Relaxed structures from a DFT study of these cases:
- Al on Ga's site with added H near the interface of amorphous Al2O3 on amorphous InGa3Zn2O8
- Al on Ga's site near the interface of amorphous Al2O3 on amorphous InGa3Zn2O8

They can include metastable forms and reference structures, such as a clean host or a free molecule. Learned potentials proposed many of the starting structures, and made any amorphous part.

A periodic cell (Al53Ga29In10O158Zn20), relaxed in r2SCAN:
270
Lattice="11 0 0 0 11 0 0 0 25.3497" pbc="T T T"
Ga 8.357 3.903 0.231
O 7.857 9.373 0.225
O 0.273 9.899 0.282
In 2.507 3.896 0.434
Zn 7.549 0.325 0.719
Zn 3.593 0.669 0.68
O 5.604 7.19 0.742
Ga 9.575 9.086 0.927
Ga 5.534 5.232 0.967
Ga 3.425 7.335 1.01
O 5.777 3.188 1.21
O 3.674 5.463 1.16
O 8.934 5.461 1.165
In 10.969 6.184 1.25
O 1.501 7.72 1.198
O 8.967 2.819 1.616
O 2.977 2.282 1.677
Zn 10.914 2.862 1.692
O 3.28 10.094 1.727
O 0.345 0.98 1.761
Zn 1.427 9.699 1.902
O 8.967 10.548 2.14
O 6.259 0.35 2.19
O 0.769 4.457 2.327
O 9.85 7.793 2.325
Ga 6.024 2.095 2.626
O 5.989 5.504 2.81
Zn 8.285 6.399 2.774
O 3.909 7.809 2.79
O 7.242 7.99 3.124
Ga 10.273 0.375 3.161
Zn 8.682 3.674 3.28
Ga 5.602 7.283 3.346
Ga 2.807 2.006 3.46
Ga 3.832 9.851 3.452
In 7.269 10.008 3.479
O 0.363 9.827 3.6
O 4.63 2.541 3.87
O 7.264 2.457 3.949
Zn 4.751 4.577 3.913
O 0.925 6.711 3.878
Ga 10.688 8.07 3.961
O 2.849 0.337 4.129
Ga 1.244 4.803 4.082
O 9.995 1.855 4.283
O 8.707 5.236 4.314
Zn 2.769 7.13 4.337
O 5.398 9.751 4.4
O 1.737 2.939 4.584
O 3.083 5.205 4.683
O 8.643 10.68 4.933
O 2.928 8.909 5.045
Zn 1.582 10.348 5.131
Ga 8.294 1.522 5.214
O 5.132 7.212 5.178
Ga 5.473 2.452 5.569
O 5.886 4.264 5.632
O 10.007 8 5.635
O 0.501 4.691 5.83
Zn 10.697 2.893 5.871
Ga 4.594 8.845 5.985
O 6.632 1.138 6.109
In 7.796 4.984 6.22
Zn 4.787 5.85 6.433
O 8.744 2.859 6.508
In 2.427 3.865 6.535
Zn 10.727 6.329 6.583
O 4.033 2.439 6.742
In 9.109 9.578 6.702
O 0.526 10.3 6.687
O 4.514 10.44 6.997
O 7.074 9.169 7.218
O 1.33 7.058 7.434
Ga 6.288 10.813 7.391
O 0.955 2.451 7.452
O 9.176 5.738 7.493
O 6.295 6.012 7.674
Zn 1.499 0.572 7.772
O 3.613 5.097 7.763
O 4.192 8.043 7.814
Ga 0.839 8.742 7.757
O 8.862 0.257 8.096
Ga 4.434 1.933 8.458
In 8.039 2.219 8.496
O 10.104 8.829 8.467
O 6.119 1.177 8.698
Zn 2.846 6.699 8.704
Ga 3.843 9.79 8.686
In 6.159 7.829 8.792
O 3.145 0.744 8.902
O 2 9.56 8.878
Ga 5.451 4.85 8.983
O 7.129 4.001 9.1
Ga 0.384 2.74 9.223
Zn 8.777 5.119 9.258
O 9.664 3.227 9.541
O 5.481 9.72 9.627
O 0.254 0.883 9.735
O 4.505 3.308 9.666
O 1.619 3.967 9.841
Ga 9.591 10.945 9.804
Ga 9.49 7.914 9.925
O 4.871 6.296 10.037
O 7.759 7.358 10.004
Zn 1.913 0.054 10.375
O 10.028 6.23 10.386
Zn 6.301 0.247 10.562
O 8.207 1.017 10.57
O 2.054 6.929 10.582
Ga 3.1 3.383 10.842
O 9.808 9.48 10.989
In 0.713 5.399 11.189
O 3.008 9.796 11.295
O 2.474 1.772 11.511
In 9.166 2.599 11.679
Zn 7.846 6.301 11.727
Al 4.499 6.349 11.779
Ga 2.214 8.273 11.862
O 3.642 4.722 12.022
O 5.325 1.029 12.052
O 0.004 3.535 12.07
O 8.204 4.454 12.136
O 6.068 6.859 12.425
Zn 3.685 0.166 12.505
O 10.303 1.046 12.802
Ga 1.076 1.549 12.765
Ga 9.872 9.109 12.842
O 3.548 7.433 12.896
O 8.525 7.828 12.956
O 0.658 8.337 12.982
O 0.676 5.654 13.291
Ga 6.203 1.859 13.398
O 1.979 0.052 13.472
Ga 6.763 8.218 13.523
O 8.048 2.103 13.616
O 6.006 3.667 13.683
Al 0.173 4.069 13.848
Zn 4.126 4.127 13.761
Al 7.841 4.093 13.827
O 6.592 10.018 13.757
O 1.394 2.789 14.027
Al 0.731 7.078 14.269
O 9.732 10.018 14.435
Ga 9.468 0.937 14.57
O 9.55 4.025 14.588
Al 3.781 7.504 14.739
O 7.518 5.611 14.787
O 4.229 5.71 14.994
O 5.543 1.351 15.107
O 5.787 7.616 15.077
O 3.415 9.296 15.058
Al 2.047 10.475 15.112
O 2.139 6.835 15.242
O 10.368 7.287 15.333
Al 6.509 10.832 15.293
O 3.337 3.438 15.503
Al 5.898 5.795 15.618
Al 8.803 6.498 15.72
Al 1.534 2.517 15.802
O 0.868 4.31 15.844
Al 2.571 5.152 15.842
O 8.098 0.369 15.901
O 10.583 1.91 15.869
Al 9.988 9.002 15.95
O 2.35 0.953 16.023
O 0.728 9.66 16.02
O 8.301 8.218 16.08
Al 4.844 2.699 16.152
Al 9.865 3.569 16.371
O 5.867 4.132 16.475
O 5.785 9.807 16.503
Al 6.628 8.217 16.733
Al 4.119 9.351 16.707
O 8.168 2.876 16.948
O 9.056 5.189 16.925
O 4.146 7.652 17.037
O 6.749 6.379 17.171
Al 7.386 4.429 17.359
Al 8.057 1.212 17.465
O 2.665 5.315 17.591
O 2.98 10.2 17.629
O 4.409 1.953 17.651
O 1.65 2.581 17.749
Al 1.228 9.633 17.751
Al 2.786 1.031 17.896
Al 2.962 6.985 18.148
O 10.281 9.13 18.085
O 10.426 3.481 18.181
O 1.498 7.968 18.221
O 6.633 0.624 18.326
Al 1.295 4.347 18.336
O 9.463 0.824 18.471
Al 0.029 1.812 18.514
O 6.945 8.552 18.458
O 1.006 0.224 18.563
O 0.223 5.742 18.582
Al 9.564 5.072 18.943
Al 7.346 6.848 18.926
Al 10.854 7.45 18.943
O 7.61 4.79 19.08
O 9.095 6.881 19.074
Al 5.235 1.57 19.205
Al 9.55 10.254 19.335
Al 6.475 10.074 19.375
O 3.496 0.949 19.657
O 4.827 9.361 19.661
O 3.549 6.804 19.783
O 6.058 2.925 20.128
O 1.978 4.251 20.066
O 6.055 6.451 20.084
O 0.573 1.907 20.231
O 8.057 10.086 20.226
Al 1.088 0.16 20.463
Al 6.24 4.712 20.524
O 5.809 0.476 20.621
Al 5.002 7.838 20.644
O 2.207 9.753 20.587
O 9.879 4.712 20.669
O 0.285 7.512 20.667
Al 3.884 10.491 20.673
Al 3.03 5.5 20.826
O 10.542 10.329 20.759
Al 1.392 3.038 21.244
O 4.46 4.611 21.393
Al 6.658 1.831 21.484
Al 0.128 5.845 21.529
Al 1.825 8.16 21.532
O 6.347 8.578 21.628
O 1.883 6.251 21.931
O 3.682 8.195 21.893
Al 7.7 9.574 21.892
O 8.34 2.35 21.977
O 7.276 4.888 22.033
Al 8.966 4.222 22.146
O 1.1 0.415 22.264
O 2.773 2.456 22.252
O 0.487 3.975 22.398
O 4.008 10.938 22.484
Al 10.72 10.185 22.583
Al 4.213 3.402 22.669
O 9.191 9.062 22.716
O 5.707 2.469 22.848
O 9.862 6.046 22.76
O 7.191 0.101 22.856
Al 2.57 0.829 23.045
O 0.91 8.838 23.036
Al 8.524 1.358 23.466
Al 6.653 5.768 23.451
O 5.077 6.386 23.45
Al 4.285 7.907 23.495
Al 5.463 10.803 23.534
Al 9.32 7.479 23.551
O 10.031 0.481 23.873
O 9.318 3.782 23.949
Al 0.085 3.97 24.077
O 7.653 7.113 24.053
O 5.45 9.144 24.158
O 4.096 3.49 24.43
O 2.953 8.014 24.646
O 2.151 0.555 24.699
Al 5.755 2.603 24.773
O 6.688 4.579 24.834
Al 1.125 8.391 24.784
O 5.17 0.869 24.907
O 7.582 1.918 24.872
O 0.964 5.17 25.005
O 10.338 7.704 24.99
O 0.554 2.598 25.091
Al 6.644 8.194 25.077
Al 0.441 0.753 25.235

A periodic cell (Al53Ga29In10O158Zn20), relaxed in r2SCAN:
270
Lattice="11 0 0 0 11 0 0 0 25.3497" pbc="T T T"
Ga 8.364 3.897 0.221
O 7.861 9.372 0.225
O 0.282 9.899 0.275
In 2.514 3.896 0.421
Zn 7.548 0.326 0.709
Zn 3.603 0.676 0.676
O 5.616 7.187 0.745
Ga 9.581 9.089 0.922
Ga 5.542 5.232 0.961
Ga 3.426 7.331 1.009
O 5.779 3.19 1.203
O 3.681 5.46 1.158
O 8.934 5.458 1.161
In 10.968 6.184 1.245
O 1.504 7.718 1.199
O 8.977 2.819 1.609
O 2.981 2.289 1.675
Zn 10.924 2.865 1.683
O 3.285 10.104 1.728
O 0.353 0.983 1.752
Zn 1.435 9.701 1.896
O 8.973 10.551 2.134
O 6.263 0.355 2.184
O 0.765 4.463 2.331
O 9.854 7.795 2.323
Ga 6.029 2.1 2.62
O 5.995 5.504 2.807
Zn 8.289 6.407 2.765
O 3.914 7.813 2.785
Ga 10.28 0.38 3.149
O 7.245 7.993 3.126
Zn 8.687 3.687 3.265
Ga 5.606 7.283 3.336
Ga 2.809 2.013 3.457
Ga 3.837 9.862 3.452
In 7.273 10.012 3.47
O 0.368 9.832 3.595
O 4.636 2.545 3.866
O 7.272 2.467 3.938
Zn 4.75 4.58 3.904
O 0.93 6.719 3.886
Ga 10.693 8.076 3.958
O 2.853 0.346 4.132
Ga 1.246 4.811 4.082
O 10.005 1.854 4.278
O 8.717 5.245 4.305
Zn 2.777 7.137 4.332
O 5.403 9.765 4.401
O 1.741 2.946 4.584
O 3.088 5.21 4.681
O 8.64 10.687 4.928
O 2.932 8.916 5.042
Zn 1.584 10.354 5.127
Ga 8.302 1.531 5.201
O 5.134 7.22 5.17
Ga 5.475 2.462 5.565
O 5.892 4.272 5.625
O 10.015 8.011 5.635
O 0.507 4.697 5.832
Zn 10.709 2.893 5.861
Ga 4.598 8.853 5.98
O 6.641 1.155 6.106
In 7.805 4.991 6.207
Zn 4.797 5.855 6.424
O 8.752 2.871 6.493
In 2.432 3.871 6.536
Zn 10.733 6.336 6.578
O 4.04 2.446 6.743
In 9.112 9.587 6.693
O 0.535 10.309 6.687
O 4.517 10.449 6.996
O 7.079 9.178 7.218
O 0.961 2.455 7.449
Ga 6.293 10.823 7.376
O 9.177 5.754 7.485
O 1.323 7.068 7.452
O 6.302 6.02 7.669
Zn 1.511 0.58 7.773
O 3.622 5.106 7.758
O 4.198 8.053 7.808
Ga 0.841 8.756 7.763
O 8.871 0.272 8.074
Ga 4.444 1.939 8.459
In 8.042 2.224 8.473
O 10.105 8.867 8.48
O 6.126 1.177 8.694
Zn 2.862 6.714 8.691
Ga 3.849 9.799 8.686
In 6.166 7.835 8.788
O 3.153 0.755 8.912
O 2.007 9.573 8.882
Ga 5.458 4.857 8.975
O 7.134 4.003 9.095
Ga 0.387 2.747 9.221
Zn 8.782 5.123 9.245
O 9.661 3.227 9.519
O 5.479 9.716 9.635
O 0.261 0.889 9.73
O 4.515 3.315 9.665
O 1.635 3.975 9.82
Ga 9.606 10.933 9.776
Ga 9.493 7.923 9.926
O 4.878 6.304 10.03
O 7.766 7.359 10.001
Zn 1.917 0.07 10.383
O 10.043 6.238 10.362
Zn 6.31 0.242 10.557
O 8.218 0.998 10.556
O 2.081 6.95 10.579
Ga 3.109 3.393 10.836
O 9.821 9.485 10.992
In 0.739 5.425 11.15
O 3.006 9.814 11.307
O 2.481 1.795 11.532
In 9.152 2.583 11.652
Zn 7.849 6.301 11.724
Al 4.503 6.36 11.772
Ga 2.225 8.286 11.872
O 5.336 1.035 12.043
O -0.001 3.539 11.987
O 3.639 4.736 12.017
O 8.232 4.457 12.136
O 6.074 6.861 12.419
Zn 3.7 0.174 12.512
O 10.319 1.082 12.816
Ga 1.098 1.566 12.796
Ga 9.878 9.106 12.842
O 3.556 7.439 12.899
O 8.531 7.827 12.949
O 0.668 8.335 12.986
O 0.65 5.653 13.271
Ga 6.208 1.867 13.392
O 1.994 0.075 13.486
Ga 6.77 8.22 13.518
O 8.053 2.111 13.608
O 6.015 3.676 13.663
Al 0.102 4.062 13.715
O 6.599 10.022 13.748
Zn 4.137 4.143 13.757
Al 7.848 4.093 13.824
O 1.337 2.852 14.052
Al 0.731 7.067 14.267
O 9.745 10.023 14.429
Ga 9.477 0.942 14.575
O 9.57 4.027 14.586
Al 3.787 7.501 14.747
O 7.532 5.612 14.78
O 4.244 5.712 14.999
O 5.548 1.356 15.097
O 5.798 7.618 15.07
O 3.413 9.295 15.053
Al 2.052 10.48 15.122
O 2.142 6.808 15.23
O 10.372 7.287 15.331
Al 6.518 10.837 15.284
O 3.342 3.437 15.487
Al 5.914 5.796 15.615
Al 8.806 6.502 15.728
Al 1.511 2.521 15.826
O 8.106 0.37 15.895
O 10.589 1.906 15.877
Al 2.594 5.144 15.864
Al 9.996 9.004 15.949
O 2.352 0.964 16.018
O 0.733 9.662 16.022
Al 4.846 2.699 16.148
O 0.897 4.295 16.051
O 8.307 8.226 16.074
Al 9.896 3.575 16.381
O 5.879 4.129 16.465
O 5.791 9.814 16.492
Al 6.633 8.222 16.727
Al 4.126 9.361 16.699
O 8.18 2.872 16.937
O 9.063 5.185 16.92
O 4.155 7.661 17.025
O 6.763 6.382 17.161
Al 7.398 4.418 17.354
Al 8.069 1.211 17.462
O 4.415 1.953 17.646
O 2.723 5.325 17.608
O 2.982 10.206 17.618
O 1.654 2.546 17.781
Al 1.231 9.63 17.754
Al 2.791 1.032 17.903
O 10.286 9.122 18.08
O 10.415 3.467 18.2
Al 1.284 4.354 18.242
Al 2.983 6.995 18.152
O 1.51 7.966 18.217
O 6.641 0.622 18.319
O 9.467 0.815 18.474
Al 0.034 1.808 18.538
O 6.95 8.553 18.45
O 1.004 0.208 18.579
O 0.221 5.745 18.555
Al 9.573 5.067 18.944
Al 7.353 6.848 18.921
Al 10.861 7.443 18.936
O 7.613 4.788 19.073
O 9.099 6.878 19.073
Al 5.244 1.567 19.2
Al 9.558 10.245 19.335
Al 6.484 10.075 19.372
O 3.512 0.941 19.654
O 4.838 9.36 19.663
O 3.559 6.821 19.79
O 1.964 4.26 20.032
O 6.064 2.924 20.121
O 6.063 6.453 20.079
O 8.063 10.075 20.225
O 0.57 1.891 20.253
Al 1.089 0.147 20.474
Al 6.244 4.712 20.514
O 5.825 0.476 20.618
Al 5.009 7.837 20.649
O 2.215 9.746 20.587
O 9.884 4.712 20.669
O 0.297 7.502 20.659
Al 3.89 10.484 20.674
Al 3.027 5.492 20.797
O 10.544 10.314 20.765
Al 1.4 3.052 21.219
O 4.461 4.609 21.377
Al 6.665 1.835 21.477
Al 0.142 5.837 21.526
Al 1.836 8.15 21.528
O 6.353 8.57 21.638
O 1.899 6.247 21.923
O 3.691 8.204 21.898
Al 7.706 9.57 21.892
O 8.345 2.349 21.974
O 7.279 4.888 22.026
Al 8.968 4.222 22.14
O 2.775 2.454 22.235
O 1.107 0.391 22.274
O 0.506 3.983 22.39
O 4.017 10.942 22.482
Al 10.725 10.172 22.587
Al 4.214 3.402 22.654
O 9.195 9.058 22.721
O 5.711 2.472 22.84
O 9.876 6.043 22.76
O 7.2 0.096 22.858
Al 2.576 0.832 23.039
O 0.912 8.819 23.035
Al 6.658 5.767 23.445
Al 8.53 1.354 23.46
O 5.082 6.384 23.453
Al 9.327 7.474 23.55
Al 4.292 7.906 23.497
Al 5.47 10.801 23.532
O 10.036 0.479 23.874
O 9.327 3.783 23.941
Al 0.094 3.976 24.066
O 7.66 7.108 24.052
O 5.454 9.143 24.162
O 4.098 3.488 24.418
O 2.959 8.012 24.649
O 2.162 0.565 24.697
Al 5.761 2.607 24.762
O 6.693 4.575 24.826
Al 1.131 8.385 24.782
O 5.181 0.871 24.904
O 7.59 1.922 24.866
O 0.97 5.174 25.002
O 10.34 7.702 24.993
O 0.561 2.604 25.082
Al 6.651 8.191 25.075
Al 0.449 0.756 25.225

A periodic cell (Al53Ga29In10O158Zn20, charge +1, net moment 1 μB), relaxed in r2SCAN:
270
Lattice="11 0 0 0 11 0 0 0 25.3497" pbc="T T T"
Ga 8.367 3.899 0.212
O 7.87 9.376 0.229
O 0.281 9.909 0.287
In 2.494 3.898 0.452
Zn 7.583 0.34 0.742
Zn 3.587 0.674 0.694
O 5.597 7.172 0.732
Ga 9.583 9.09 0.949
Ga 5.527 5.215 0.971
Ga 3.425 7.33 1.018
O 8.955 5.458 1.136
O 5.757 3.18 1.205
O 3.67 5.459 1.172
O 1.508 7.73 1.21
In 10.984 6.186 1.265
O 8.964 2.813 1.593
O 2.967 2.28 1.682
Zn 10.908 2.864 1.698
O 3.291 10.084 1.719
O 0.345 0.986 1.765
Zn 1.436 9.719 1.916
O 8.98 10.555 2.143
O 6.262 0.338 2.179
O 0.791 4.449 2.315
O 9.859 7.791 2.341
Ga 6.019 2.082 2.618
O 6.005 5.492 2.802
Zn 8.296 6.395 2.756
O 3.927 7.81 2.787
O 7.247 7.993 3.08
Ga 10.283 0.375 3.177
Zn 8.675 3.663 3.268
Ga 5.619 7.27 3.334
Ga 3.849 9.843 3.446
Ga 2.809 1.999 3.466
In 7.279 10.005 3.478
O 0.373 9.829 3.611
O 7.273 2.435 3.927
O 4.635 2.525 3.867
Zn 4.768 4.561 3.907
O 0.944 6.705 3.856
Ga 10.711 8.064 3.972
O 2.855 0.323 4.119
Ga 1.263 4.8 4.075
O 10.003 1.867 4.278
O 8.717 5.233 4.288
Zn 2.789 7.121 4.325
O 5.413 9.758 4.402
O 1.742 2.937 4.586
O 3.102 5.2 4.669
O 8.668 10.677 4.923
O 2.95 8.894 5.043
Zn 1.608 10.329 5.141
Ga 8.305 1.522 5.207
O 5.167 7.207 5.163
Ga 5.475 2.434 5.567
O 5.904 4.241 5.616
O 10.068 8.009 5.661
O 0.524 4.706 5.825
Zn 10.696 2.919 5.871
Ga 4.62 8.838 5.976
O 6.649 1.131 6.105
In 7.815 4.988 6.201
Zn 4.818 5.835 6.406
O 8.746 2.871 6.488
In 2.439 3.861 6.533
Zn 10.767 6.328 6.621
O 4.032 2.413 6.735
In 9.131 9.575 6.697
O 0.6 10.299 6.727
O 4.538 10.432 7.003
O 7.105 9.155 7.227
Ga 6.318 10.801 7.384
O 0.951 2.476 7.453
O 9.194 5.738 7.477
O 1.339 7.053 7.528
O 6.33 5.988 7.641
O 3.649 5.079 7.738
Zn 1.524 0.624 7.755
O 4.237 8.034 7.784
Ga 0.872 8.755 7.812
O 8.864 0.272 8.055
Ga 4.441 1.905 8.448
In 8.038 2.224 8.469
O 10.121 8.9 8.504
O 6.126 1.155 8.696
Zn 2.936 6.704 8.678
Ga 3.872 9.766 8.685
In 6.197 7.794 8.783
O 3.143 0.721 8.899
Ga 5.478 4.823 8.958
O 2.056 9.469 8.981
O 7.151 3.995 9.123
Ga 0.383 2.751 9.235
Zn 8.806 5.152 9.256
O 9.656 3.226 9.514
O 5.5 9.678 9.644
O 0.262 0.876 9.72
O 4.524 3.281 9.655
O 1.66 3.965 9.806
Ga 9.604 10.918 9.755
Ga 9.525 7.896 9.928
O 4.896 6.275 9.975
O 7.825 7.221 9.956
O 10.221 6.258 10.27
Zn 1.915 0.043 10.374
O 8.215 0.989 10.545
Zn 6.302 0.232 10.562
O 2.39 6.904 10.729
Ga 3.124 3.362 10.825
O 9.765 9.47 10.991
In 0.855 5.438 11.145
O 3.022 9.85 11.365
O 2.464 1.791 11.543
In 9.121 2.6 11.622
Zn 7.669 6.285 11.722
Al 4.273 6.434 11.668
O 10.991 3.542 11.938
O 5.32 1.064 12.031
O 3.569 4.733 12.003
Ga 2.225 8.356 11.96
O 8.219 4.484 12.142
O 5.911 6.931 12.336
Zn 3.676 0.235 12.541
O 10.284 1.127 12.822
Ga 1.067 1.596 12.795
Ga 9.793 9.072 12.824
O 8.424 7.819 12.935
O 3.484 7.459 13.007
O 0.615 8.329 12.973
O 0.663 5.644 13.259
Ga 6.178 1.893 13.385
O 1.946 0.102 13.501
Ga 6.647 8.236 13.468
O 8.025 2.141 13.611
Al 0.043 4.068 13.642
O 5.986 3.7 13.672
Zn 4.123 4.208 13.739
O 6.535 10.036 13.741
Al 7.825 4.099 13.824
O 1.269 2.885 14.073
Al 0.725 7.058 14.25
O 9.701 10.029 14.39
Ga 9.444 0.963 14.56
O 9.558 4.064 14.59
O 7.498 5.608 14.788
Al 3.743 7.511 14.824
O 4.208 5.718 15.04
O 5.517 1.371 15.09
O 5.781 7.622 15.078
O 3.364 9.324 15.076
Al 2 10.494 15.127
O 2.087 6.8 15.284
O 10.343 7.289 15.284
Al 6.483 10.851 15.274
O 3.3 3.443 15.483
Al 5.886 5.801 15.624
Al 8.789 6.496 15.699
Al 1.463 2.52 15.835
O 8.078 0.378 15.885
O 10.551 1.914 15.888
Al 2.571 5.135 15.883
Al 9.958 9.006 15.875
O 2.308 0.966 16.035
O 0.674 9.673 16.036
Al 4.812 2.713 16.134
O 8.303 8.22 16.088
O 0.87 4.29 16.169
Al 9.881 3.592 16.386
O 5.851 4.135 16.478
O 5.77 9.826 16.499
Al 6.624 8.232 16.715
Al 4.097 9.399 16.703
O 8.164 2.886 16.934
O 9.053 5.21 16.933
O 4.104 7.685 16.982
O 6.734 6.389 17.176
Al 7.379 4.431 17.348
Al 8.053 1.221 17.453
O 4.386 1.953 17.63
O 2.702 5.331 17.63
O 2.941 10.205 17.646
O 1.612 2.522 17.808
Al 1.184 9.632 17.767
Al 2.759 1.036 17.905
Al 2.96 7.011 18.124
O 10.267 9.105 18.142
O 10.373 3.469 18.231
Al 1.245 4.34 18.206
O 1.472 7.959 18.235
O 6.626 0.637 18.326
O 6.944 8.56 18.447
O 9.438 0.814 18.488
O 0.961 0.197 18.613
Al 0.002 1.806 18.561
O 0.201 5.73 18.665
Al 7.331 6.854 18.922
Al 10.816 7.441 18.888
Al 9.533 5.032 18.992
O 7.597 4.782 19.078
O 9.084 6.867 19.145
Al 5.218 1.583 19.178
Al 6.47 10.081 19.359
Al 9.535 10.25 19.357
O 3.483 0.967 19.651
O 3.571 6.839 19.748
O 4.828 9.361 19.671
O 1.954 4.226 20.003
O 6.03 2.925 20.126
O 6.048 6.45 20.082
O 8.036 10.086 20.246
O 0.525 1.887 20.288
Al 1.071 0.145 20.49
Al 6.209 4.712 20.512
O 5.767 0.473 20.61
O 2.233 9.769 20.61
O 9.816 4.639 20.73
Al 3.02 5.477 20.678
O 0.269 7.506 20.695
Al 4.997 7.837 20.652
Al 3.919 10.536 20.67
O 10.545 10.257 20.782
Al 1.419 3.034 21.214
O 4.406 4.616 21.364
Al 6.601 1.816 21.483
Al 0.061 5.713 21.581
Al 1.881 8.259 21.591
O 1.799 6.332 21.714
O 6.331 8.548 21.655
O 3.683 8.158 21.924
Al 7.678 9.552 21.907
O 8.291 2.299 21.97
O 7.226 4.866 22.034
Al 8.843 4.098 22.137
O 2.776 2.433 22.234
O 1.089 0.389 22.288
O 0.609 4.053 22.397
O 4.003 10.922 22.494
Al 10.7 10.182 22.62
Al 4.189 3.418 22.668
O 9.179 9.055 22.729
O 5.683 2.483 22.843
O 9.885 6.08 22.801
O 7.156 0.075 22.861
Al 2.566 0.822 23.053
O 0.909 8.832 23.052
O 5.054 6.34 23.448
Al 8.483 1.306 23.469
Al 6.643 5.763 23.465
Al 4.305 7.879 23.524
Al 9.309 7.487 23.591
Al 5.442 10.781 23.563
O 10.008 0.468 23.876
O 9.322 3.765 23.897
Al 0.087 3.988 24.062
O 7.639 7.11 24.066
O 5.447 9.126 24.185
O 4.074 3.499 24.427
O 2.945 7.987 24.641
O 2.147 0.566 24.707
Al 5.735 2.602 24.773
O 6.694 4.564 24.832
Al 1.125 8.394 24.813
O 5.147 0.875 24.904
O 7.568 1.911 24.863
O 0.965 5.184 24.995
O 10.338 7.72 25.015
O 0.535 2.607 25.074
Al 6.654 8.196 25.111
Al 0.441 0.762 25.246
